Relaxed point defects in NaScS2 (R-3m)

Each is one defect in a periodic cell, named by the atoms that it adds and removes. Nearby atoms may have rearranged, and its site needn't be the most stable one. Unless it was free, the lattice is the bulk crystal's, which may come from another functional.

P in place of one S atom (Na12PS23Sc12, charge +3), loosely relaxed in r2SCAN+rVV10:
48
Lattice="-7.4938 2.1633 -6.5236 -1.8734 -7.5714 -6.5236 -9.3672 1.0816 6.5236" pbc="T T T"
Sc -9.547 -3.01 -9.892
P -8.988 -5.674 -9.52
S -11.284 -2.209 -8.331
S -7.597 -2.217 -8.327
S -5.474 -5.421 -8.247
Na -1.954 -7.515 -6.564
Na -9.453 -1.088 -6.551
Na -14.992 -4.36 -6.516
Na -7.419 -4.298 -6.464
Na -13.191 -1.161 -6.483
Na -11.34 -4.28 -6.429
S -3.861 -6.404 -4.752
S -11.364 -0.021 -4.758
S -7.544 -6.479 -4.711
S -9.35 -3.176 -4.683
S -5.666 -3.158 -4.666
S -13.182 -3.25 -4.635
S -17.082 -3.462 -4.366
S -7.437 0.284 -4.408
Sc -9.729 1.136 -3.398
Sc -9.366 -5.387 -3.267
Sc -5.705 -5.37 -3.294
Sc -11.261 -2.155 -3.253
Sc -3.708 -2.231 -3.255
Sc -13.22 1.103 -3.254
Sc -12.937 -5.41 -3.249
Sc -7.512 -2.192 -3.166
Sc -14.955 -2.146 -3.101
Sc -4.997 0.744 -3.123
S -9.356 -0.93 -1.872
S -11.188 -4.278 -1.803
S -7.533 -4.313 -1.792
S -1.875 -1.09 -1.821
S -13.113 -1.042 -1.802
S -15.017 2.177 -1.791
S -11.287 2.215 -1.835
S -5.56 -1.194 -1.74
Na -9.373 -3.118 -0.056
Na -11.157 0.021 -0.068
Na -13.104 -3.161 0.014
Na -14.963 0.018 -0.005
Na -3.759 -0.014 0.03
Na -7.462 -0.123 0.061
S -12.907 0.977 1.729
S -11.226 -2.118 1.768
S -9.307 1.071 1.818
S -7.56 -2.246 1.888
Sc -9.366 -1.076 3.315

P in place of one S atom (Na12PS23Sc12, atomic moments summing to 0.5 μB), relaxed in r2SCAN+rVV10:
48
Lattice="-7.4938 2.1633 -6.5236 -1.8734 -7.5714 -6.5236 -9.3672 1.0816 6.5236" pbc="T T T"
Sc -9.323 -3.246 -9.865
S -5.604 -5.407 -8.381
S -11.201 -2.206 -8.371
S -7.482 -2.163 -8.381
P -9.395 -5.433 -8.324
Na -14.966 -4.332 -6.552
Na -11.272 -4.341 -6.485
Na -7.47 -4.32 -6.533
Na -9.36 -1.096 -6.542
S -16.826 -3.232 -4.759
S -7.484 -6.487 -4.705
S -3.739 -6.486 -4.73
S -13.112 -3.246 -4.706
S -9.355 -3.248 -4.704
S -5.605 -3.241 -4.7
S -11.265 -0.018 -4.736
S -7.482 -0.006 -4.728
Sc -13.099 -5.405 -3.269
Sc -9.358 -5.409 -3.272
Sc -5.606 -5.415 -3.283
Sc -14.975 -2.163 -3.274
Sc -11.23 -2.163 -3.284
Sc -7.489 -2.157 -3.281
Sc -3.736 -2.163 -3.276
Sc -13.103 1.081 -3.284
Sc -9.382 1.067 -3.316
Sc -5.593 1.11 -3.338
S -7.48 -4.325 -1.85
S -9.361 -1.086 -1.856
S -11.237 2.163 -1.858
S -11.231 -4.325 -1.842
S -13.1 -1.08 -1.848
S -1.87 -1.09 -1.842
S -5.629 -1.04 -1.844
S -14.975 2.16 -1.843
Na -5.613 -3.252 -0.032
Na -13.107 -3.238 -0.02
Na -9.356 -3.23 -0.027
Na -14.977 -0.006 -0.021
Na -11.213 0.011 -0.032
Na -7.51 -0.034 0.04
Na -3.74 0.008 -0.022
S -7.487 -2.173 1.818
S -11.236 -2.145 1.807
S -13.092 1.068 1.807
S -9.364 1.074 1.834
Sc -9.351 -1.082 3.255
Na -9.359 1.076 6.5

P in place of one S atom (Na12PS23Sc12, charge +2, atomic moments summing to 0.5 μB), relaxed in r2SCAN+rVV10:
48
Lattice="-7.4938 2.1633 -6.5236 -1.8734 -7.5714 -6.5236 -9.3672 1.0816 6.5236" pbc="T T T"
Sc -9.365 -3.142 -9.907
S -11.209 -2.239 -8.368
S -5.497 -5.385 -8.285
S -7.537 -2.204 -8.344
Na -9.447 -1.104 -6.562
Na -15.02 -4.3 -6.503
Na -11.31 -4.308 -6.484
Na -7.405 -4.293 -6.484
Na -13.151 -1.14 -6.546
S -11.388 -0.051 -4.788
S -7.518 -6.468 -4.715
S -3.798 -6.472 -4.687
S -13.123 -3.269 -4.679
S -9.326 -3.184 -4.698
S -5.648 -3.158 -4.664
S -16.825 -3.258 -4.646
S -7.486 0.372 -4.223
Sc -12.984 -5.416 -3.254
Sc -9.355 -5.383 -3.277
Sc -5.65 -5.368 -3.284
Sc -11.27 -2.183 -3.27
Sc -5.166 1.049 -3.269
Sc -13.237 1.093 -3.268
Sc -9.827 1.073 -3.31
Sc -7.501 -2.172 -3.161
Sc -3.718 -2.188 -3.228
Sc -14.962 -2.148 -3.235
P -7.501 1.647 -2.463
S -11.204 -4.309 -1.824
S -7.503 -4.303 -1.814
S -13.109 -1.057 -1.834
S -5.547 -1.085 -1.802
S -1.848 -1.086 -1.803
S -9.426 -1.049 -1.836
S -15.019 2.182 -1.803
S -11.356 2.221 -1.796
Na -11.255 -6.418 0.021
Na -13.094 -3.191 0.019
Na -9.366 -3.235 -0.002
Na -7.476 -0.121 0.037
Na -14.925 -0.011 -0.039
Na -11.195 -0.006 -0.027
Na -3.745 0.008 0.004
S -7.539 -2.187 1.847
S -11.229 -2.149 1.806
S -12.977 1.006 1.771
S -9.317 1.079 1.81
Sc -9.367 -1.071 3.293
